Relaxed structures from a DFT study of a free-standing 0.47 nm diameter [100] nanowire of RuSi (Pm-3m); 4 atoms per repeat

They can include metastable forms, forms that only their symmetry keeps from distorting, and reference structures, such as a clean host or a free molecule. Many lattices were held, and may come from another functional.

A wire (2 Ru and 2 Si atoms), relaxed in PBEsol:
4
Lattice="2.9158 0 0 0 13.9 0 0 -6.95 12.0378" pbc="T F F"
Ru 0.027 3.419 4.655
Si 1.484 4.741 5.967
Si 1.483 2.209 6.07
Ru 0.024 3.531 7.383

A wire (2 Ru and 2 Si atoms), relaxed in r2SCAN:
4
Lattice="2.9158 0 0 0 13.9 0 0 -6.95 12.0378" pbc="T F F"
Ru 0 3.475 4.656
Si 1.458 2.205 6.019
Si 1.458 4.745 6.019
Ru 0 3.475 7.382
